Relaxed structures from a DFT study of an ordered monolayer of the amine C4H11N (R-NH2 → RNH2*, R = butyl) on bare Cu2O(111)

They can include metastable forms, forms that only their symmetry keeps from distorting, and reference structures, such as a clean host or a free molecule. Many lattices were held, and may come from another functional. Learned potentials proposed many of the starting structures, and made any amorphous part.

A slab (12 C, 32 Cu, 33 H, 3 N and 16 O atoms), relaxed in rev-vdW-DF2 with the first 24 atoms held:
96
Lattice="0 10.3618 0 -5.9824 0 0 0 0 36" pbc="T T F"
O -2.482 1.739 1
O -5.474 6.92 1
Cu -1.04 2.603 1.627
Cu -4.031 7.784 1.627
Cu -2.604 0.077 1.687
Cu -3.858 2.662 1.716
Cu -5.595 5.258 1.687
Cu -0.867 7.843 1.716
O -5.477 3.472 2.111
O -2.486 8.653 2.111
Cu -2.011 4.684 2.224
Cu -5.002 9.865 2.224
O -0.15 0.395 3.472
O -3.141 5.576 3.472
Cu -5.933 3.676 3.914
Cu -2.941 8.857 3.914
Cu -4.649 1.229 4.211
Cu -1.657 1.218 4.158
Cu -4.649 6.399 4.158
Cu -1.658 6.41 4.211
Cu -3.211 3.872 4.253
Cu -0.219 9.053 4.253
O -3.14 2.11 4.836
O -0.149 7.291 4.836
O -0.258 3.832 5.766
O -3.209 9.024 5.777
Cu -0.243 2.126 6.543
Cu -4.751 4.695 6.505
Cu -1.741 4.694 6.519
Cu -3.216 7.306 6.533
Cu -4.69 9.892 6.53
Cu -1.715 9.876 6.532
Cu -3.237 2.089 6.681
Cu -0.187 7.298 6.673
O -0.213 0.391 7.244
O -3.251 5.558 7.215
O -3.31 2.098 8.532
O -0.226 7.329 8.515
Cu -1.718 3.038 8.843
Cu -0.261 5.518 8.933
Cu -1.814 8.229 8.897
Cu -3.331 0.295 9.006
Cu -4.847 3.022 9.009
Cu -4.656 8.246 8.98
Cu -0.331 0.322 9.108
Cu -3.247 5.695 9.073
O -0.32 3.869 9.731
O -3.209 9.008 9.838
H -1.596 9.922 10.946
N -0.764 0.173 10.981
N -3.162 6.082 10.973
H -3.036 7.111 10.977
H -1.119 1.095 11.338
H -2.299 5.665 11.349
H -5.23 6.077 11.304
H -2.763 2.869 11.415
H -1.179 3.334 11.425
H -5.468 8.976 11.581
H -4.401 4.614 11.828
C -4.323 5.715 11.821
H -4.848 0.239 11.887
N -1.88 2.765 11.931
C -5.759 9.981 11.938
H -2.382 9.459 12.876
C -4.253 6.279 13.236
H -4.282 7.385 13.19
H -1.37 8.042 13.168
C -2.04 3.106 13.343
H -4.156 2.69 13.429
C -0.316 9.921 13.369
H -2.16 4.196 13.527
C -1.578 9.068 13.529
H -0.523 0.587 13.724
H -3.283 6.013 13.7
H -0.378 6.053 13.662
H -3.128 1.291 13.761
H -1.116 2.811 13.877
C -3.231 2.375 13.955
H -5.501 9.525 14.028
H -5.378 4.656 14.106
C -5.393 5.761 14.114
C -2.079 9.026 14.973
H -2.99 8.414 15.071
H -2.317 10.04 15.336
C -3.375 2.633 15.454
H -5.538 2.394 15.597
H -3.395 3.724 15.636
C -5.319 6.265 15.554
H -5.348 7.366 15.593
H -1.32 8.604 15.65
H -4.626 0.9 15.902
H -2.473 2.257 15.973
H -4.383 5.942 16.038
C -4.622 1.991 16.06
H -0.175 5.886 16.16
H -4.687 2.175 17.144

A slab (12 C, 32 Cu, 33 H, 3 N and 16 O atoms), relaxed in rev-vdW-DF2 with the first 24 atoms held:
96
Lattice="0 10.3618 0 -5.9824 0 0 0 0 36" pbc="T T F"
O -2.482 1.739 1
O -5.474 6.92 1
Cu -1.04 2.603 1.627
Cu -4.031 7.784 1.627
Cu -2.604 0.077 1.687
Cu -3.858 2.662 1.716
Cu -5.595 5.258 1.687
Cu -0.867 7.843 1.716
O -5.477 3.472 2.111
O -2.486 8.653 2.111
Cu -2.011 4.684 2.224
Cu -5.002 9.865 2.224
O -0.15 0.395 3.472
O -3.141 5.576 3.472
Cu -5.933 3.676 3.914
Cu -2.941 8.857 3.914
Cu -4.649 1.229 4.211
Cu -1.657 1.218 4.158
Cu -4.649 6.399 4.158
Cu -1.658 6.41 4.211
Cu -3.211 3.872 4.253
Cu -0.219 9.053 4.253
O -3.14 2.11 4.836
O -0.149 7.291 4.836
O -0.201 3.837 5.778
O -3.261 9.008 5.769
Cu -0.219 2.124 6.544
Cu -4.691 4.694 6.527
Cu -1.686 4.697 6.533
Cu -3.228 7.301 6.543
Cu -4.744 9.876 6.516
Cu -1.767 9.862 6.514
Cu -3.165 2.078 6.676
Cu -0.239 7.269 6.68
O -0.27 0.375 7.225
O -3.19 5.565 7.242
O -3.153 2.076 8.522
O -0.337 7.269 8.529
Cu -1.556 2.99 8.863
Cu -3.177 0.275 8.973
Cu -4.731 2.966 8.955
Cu -0.309 5.467 8.988
Cu -4.74 8.155 8.974
Cu -1.909 8.162 8.988
Cu -0.183 0.292 9.086
Cu -3.263 5.489 9.109
O -0.162 3.809 9.783
O -3.333 9.005 9.807
N -5.829 0.185 10.997
H -4.633 5.06 10.976
N -3.62 5.266 10.993
H -4.85 10.212 11.02
H -3.151 4.388 11.322
H -5.835 1.141 11.381
H -1.144 3.339 11.422
H -3.296 7.325 11.417
H -0.615 8.639 11.381
H -2.219 2.088 11.478
H -1.751 9.949 11.678
C -0.699 9.65 11.821
N -1.962 2.97 11.937
C -3.33 6.364 11.957
H -2.318 6.179 12.362
H -5.338 6.716 12.645
C -4.358 6.441 13.086
H -4.85 4.34 13.244
C -0.319 9.628 13.298
C -1.745 2.785 13.373
H -5.255 9.282 13.405
H -2.813 0.92 13.555
H -0.764 2.318 13.62
H -3.836 2.36 13.642
H -0.35 0.292 13.709
H -1.192 7.697 13.716
H -4.076 7.274 13.758
H -1.73 3.779 13.854
C -4.51 5.159 13.904
C -2.866 1.944 13.975
H -2.293 9.051 13.963
C -1.247 8.726 14.115
H -3.515 4.857 14.28
H -0.491 5.618 14.743
C -5.474 5.297 15.081
C -2.835 1.874 15.501
H -5.595 4.342 15.619
C -0.923 8.719 15.608
H -3.869 10.323 15.694
H -4.941 1.378 15.766
H -1.851 1.492 15.833
H -5.114 6.046 15.805
H -5.869 8.387 15.786
H -2.919 2.896 15.914
H -1.027 9.726 16.042
C -3.95 0.996 16.068
H -1.591 8.042 16.163
H -3.925 0.959 17.167

A slab (12 C, 32 Cu, 33 H, 3 N and 16 O atoms), relaxed in rev-vdW-DF2 with the first 24 atoms held:
96
Lattice="0 10.3618 0 -5.9824 0 0 0 0 36" pbc="T T F"
O -2.482 1.739 1
O -5.474 6.92 1
Cu -1.04 2.603 1.627
Cu -4.031 7.784 1.627
Cu -2.604 0.077 1.687
Cu -3.858 2.662 1.716
Cu -5.595 5.258 1.687
Cu -0.867 7.843 1.716
O -5.477 3.472 2.111
O -2.486 8.653 2.111
Cu -2.011 4.684 2.224
Cu -5.002 9.865 2.224
O -0.15 0.395 3.472
O -3.141 5.576 3.472
Cu -5.933 3.676 3.914
Cu -2.941 8.857 3.914
Cu -4.649 1.229 4.211
Cu -1.657 1.218 4.158
Cu -4.649 6.399 4.158
Cu -1.658 6.41 4.211
Cu -3.211 3.872 4.253
Cu -0.219 9.053 4.253
O -3.14 2.11 4.836
O -0.149 7.291 4.836
O -0.239 3.826 5.771
O -3.248 9.029 5.768
Cu -4.729 4.68 6.515
Cu -1.72 4.698 6.497
Cu -3.243 7.311 6.525
Cu -4.734 9.89 6.518
Cu -1.757 9.89 6.512
Cu -0.238 2.125 6.55
Cu -3.21 2.114 6.691
Cu -0.254 7.272 6.673
O -0.257 0.389 7.236
O -3.222 5.557 7.194
O -3.301 2.152 8.547
O -0.36 7.303 8.513
Cu -4.762 8.26 8.845
Cu -4.881 3.083 8.933
Cu -1.937 8.212 8.922
Cu -3.349 0.343 9.007
Cu -0.41 5.507 8.996
Cu -0.336 0.229 9.093
Cu -1.765 3.061 9.089
Cu -3.291 5.642 9.055
O -0.302 3.881 9.846
O -3.355 9.029 9.772
N -3.747 5.978 10.907
H -3.914 6.999 10.908
N -0.577 0.164 11.004
H -4.671 5.526 11.012
H -1.591 0.306 11.109
H -0.658 8.438 11.262
H -0.074 0.99 11.416
H -4.051 2.211 11.454
H -5.066 9.194 11.611
H -5.379 3.153 11.718
C -0.173 9.306 11.747
H -1.939 6.197 11.949
H -2.605 4.556 11.962
N -4.88 2.317 12.051
C -2.876 5.622 12.053
H -2.4 0.096 13.028
H -2.591 8.71 12.965
C -0.545 9.351 13.232
H -4.493 5.308 13.444
C -3.565 5.912 13.385
H -3.891 6.971 13.403
C -4.554 2.323 13.477
C -2.045 9.517 13.488
H -3.729 3.019 13.742
H -0.196 8.41 13.702
H -5.974 10.168 13.732
H -4.199 1.312 13.751
H -0.665 2.089 13.946
H -0.054 3.733 14.174
C -5.778 2.666 14.32
H -2.333 4.586 14.564
C -2.697 5.628 14.61
H -1.795 6.269 14.575
C -2.398 9.531 14.974
H -3.485 9.62 15.134
H -1.915 0.017 15.488
H -2.061 8.609 15.474
C -5.569 2.379 15.807
H -5.43 1.291 15.945
C -3.45 5.852 15.921
H -4.338 5.201 15.98
H -3.798 6.895 16.005
H -4.626 2.848 16.144
H -1.7 2.434 16.351
H -0.838 3.965 16.627
C -0.74 2.868 16.68
H -2.821 5.637 16.798
H -0.595 2.595 17.736

A slab (32 Cu and 16 O atoms), relaxed in rev-vdW-DF2 with the first 24 atoms held:
48
Lattice="0 10.3618 0 -5.9824 0 0 0 0 36" pbc="T T F"
O -2.482 1.739 1
O -5.474 6.92 1
Cu -1.04 2.603 1.627
Cu -4.031 7.784 1.627
Cu -2.604 0.077 1.687
Cu -3.858 2.662 1.716
Cu -5.595 5.258 1.687
Cu -0.867 7.843 1.716
O -5.477 3.472 2.111
O -2.486 8.653 2.111
Cu -2.011 4.684 2.224
Cu -5.002 9.865 2.224
O -0.15 0.395 3.472
O -3.141 5.576 3.472
Cu -5.933 3.676 3.914
Cu -2.941 8.857 3.914
Cu -4.649 1.229 4.211
Cu -1.657 1.218 4.158
Cu -4.649 6.399 4.158
Cu -1.658 6.41 4.211
Cu -3.211 3.872 4.253
Cu -0.219 9.053 4.253
O -3.14 2.11 4.836
O -0.149 7.291 4.836
O -3.276 9.061 5.749
O -0.298 3.859 5.751
Cu -4.76 4.703 6.437
Cu -3.248 7.292 6.353
Cu -1.73 9.931 6.361
Cu -0.287 2.146 6.499
Cu -1.774 4.732 6.498
Cu -4.769 9.908 6.482
Cu -3.343 2.151 6.684
Cu -0.474 7.376 6.697
O -0.265 0.418 7.204
O -3.284 5.591 7.162
O -3.574 2.256 8.536
Cu -4.388 6.44 8.464
O -1.044 7.573 8.508
Cu -1.397 0.383 8.751
Cu -1.956 3.08 8.941
Cu -5.101 3.243 8.927
Cu -0.747 5.784 8.959
Cu -2.611 8.44 9.071
Cu -5.521 8.459 9.147
Cu -3.783 0.524 9.152
O -0.581 4.088 9.586
O -4.054 9.243 9.877

A slab (4 C, 16 Cu, 11 H, 1 N and 8 O atoms), relaxed in rev-vdW-DF2 with the first 12 atoms held:
40
Lattice="2.9912 -5.1809 0 2.9912 5.1809 0 0 0 36" pbc="T T F"
O 3.5 1.739 1
Cu 1.951 -2.578 1.627
Cu 3.378 0.077 1.687
Cu 2.124 2.662 1.716
O 3.496 -1.709 2.111
Cu 0.98 -0.497 2.224
O 2.842 -4.786 3.472
Cu 3.041 -1.505 3.914
Cu 1.334 1.229 4.211
Cu 4.325 1.218 4.158
Cu 2.772 3.872 4.253
O 2.842 2.11 4.836
O 2.767 -1.356 5.774
Cu 2.784 -3.069 6.53
Cu 1.286 -0.489 6.519
Cu 4.261 -0.502 6.514
Cu 2.831 2.087 6.682
O 5.759 0.372 7.221
O 2.849 2.077 8.531
Cu 2.912 0.258 8.95
Cu 1.447 -2.234 8.974
Cu 4.285 -2.188 9.009
Cu 2.871 -4.837 9.083
O 2.842 -1.372 9.815
H 1.186 -0.323 10.948
N 0.338 0.271 10.966
H 3.642 -3.964 11.226
H 3.858 1.224 11.439
H 4.829 -1.099 11.537
C 5.351 -0.232 11.978
C 4.34 0.838 12.361
H 2.71 -0.497 12.806
H 4.868 1.696 12.825
H 2.904 4.608 12.879
H 1.844 1.916 12.979
C 3.277 0.302 13.321
C 2.328 1.392 13.82
H 3.768 -0.18 14.186
H 2.873 2.153 14.403
H 1.536 0.981 14.465

A slab (4 C, 16 Cu, 11 H, 1 N and 8 O atoms), relaxed in rev-vdW-DF2 with the first 12 atoms held:
40
Lattice="2.9912 -5.1809 0 2.9912 5.1809 0 0 0 36" pbc="T T F"
O 3.5 1.739 1
Cu 1.951 -2.578 1.627
Cu 3.378 0.077 1.687
Cu 2.124 2.662 1.716
O 3.496 -1.709 2.111
Cu 0.98 -0.497 2.224
O 2.842 -4.786 3.472
Cu 3.041 -1.505 3.914
Cu 1.334 1.229 4.211
Cu 4.325 1.218 4.158
Cu 2.772 3.872 4.253
O 2.842 2.11 4.836
O 2.758 -1.345 5.773
Cu 2.761 -3.057 6.538
Cu 1.274 -0.477 6.515
Cu 4.249 -0.482 6.516
Cu 2.766 2.122 6.68
O 5.753 0.381 7.23
O 2.693 2.178 8.526
Cu 1.243 -2.033 8.925
Cu 4.129 -2.09 8.974
Cu 2.664 0.377 8.997
Cu 5.695 0.457 9.096
O 2.694 -1.281 9.785
H 2.06 -3.334 10.88
N 5.368 0.867 10.968
H 4.549 0.317 11.263
H 1.105 -1.187 11.548
H 1.352 1.288 11.546
C 3.455 -4.367 11.995
C 0.783 -0.608 12.434
H 4.77 -1.475 12.464
H 3.151 -3.761 12.871
H 3.399 1.836 12.928
H 1.661 -0.558 13.106
C 2.628 3.864 13.158
C 3.061 2.514 13.731
H 5.241 -0.672 13.975
H 2.241 2.012 14.267
H 3.898 2.639 14.438

A slab (4 C, 16 Cu, 11 H, 1 N and 8 O atoms), relaxed in rev-vdW-DF2 with the first 12 atoms held:
40
Lattice="2.9912 -5.1809 0 2.9912 5.1809 0 0 0 36" pbc="T T F"
O 3.5 1.739 1
Cu 1.951 -2.578 1.627
Cu 3.378 0.077 1.687
Cu 2.124 2.662 1.716
O 3.496 -1.709 2.111
Cu 0.98 -0.497 2.224
O 2.842 -4.786 3.472
Cu 3.041 -1.505 3.914
Cu 1.334 1.229 4.211
Cu 4.325 1.218 4.158
Cu 2.772 3.872 4.253
O 2.842 2.11 4.836
O 2.762 -1.351 5.774
Cu 2.78 -3.066 6.533
Cu 1.281 -0.478 6.517
Cu 4.256 -0.493 6.512
Cu 2.829 2.116 6.679
O 5.755 0.375 7.228
O 2.83 2.152 8.527
Cu 4.274 -2.079 8.944
Cu 1.393 -2.119 8.978
Cu 2.874 0.344 8.971
Cu 2.837 -4.733 9.094
O 2.829 -1.306 9.777
H 1.23 1.059 10.9
N 3.233 -4.411 10.97
H 2.72 -3.566 11.259
H 4.035 -0.683 11.538
H 3.542 3.963 11.548
C 3.119 4.879 11.998
C 4.672 -0.534 12.43
H 1.941 2.539 12.798
H 2.44 -2.106 12.946
H 0.753 -0.041 12.873
H 4.293 0.364 12.959
C 4.554 -1.756 13.345
C 3.12 -2.01 13.809
H 2.224 3.543 14.224
H 3.041 -2.927 14.414
H 2.75 -1.172 14.423

A slab (16 Cu and 8 O atoms), relaxed in rev-vdW-DF2 with the first 12 atoms held:
24
Lattice="2.9912 -5.1809 0 2.9912 5.1809 0 0 0 36" pbc="T T F"
O 3.5 1.739 1
Cu 1.951 -2.578 1.627
Cu 3.378 0.077 1.687
Cu 2.124 2.662 1.716
O 3.496 -1.709 2.111
Cu 0.98 -0.497 2.224
O 2.842 -4.786 3.472
Cu 3.041 -1.505 3.914
Cu 1.334 1.229 4.211
Cu 4.325 1.218 4.158
Cu 2.772 3.872 4.253
O 2.842 2.11 4.836
O 2.746 -1.399 5.763
Cu 1.245 -0.476 6.387
Cu 2.769 -3.115 6.504
Cu 4.258 -0.547 6.455
Cu 2.812 1.859 6.69
O 5.727 0.339 7.192
O 2.809 1.449 8.529
Cu 3.058 4.306 8.626
Cu 4.311 -2.741 9.036
Cu 2.706 -0.35 9.023
Cu 4.336 2.338 9.106
O 2.812 -2.01 9.768
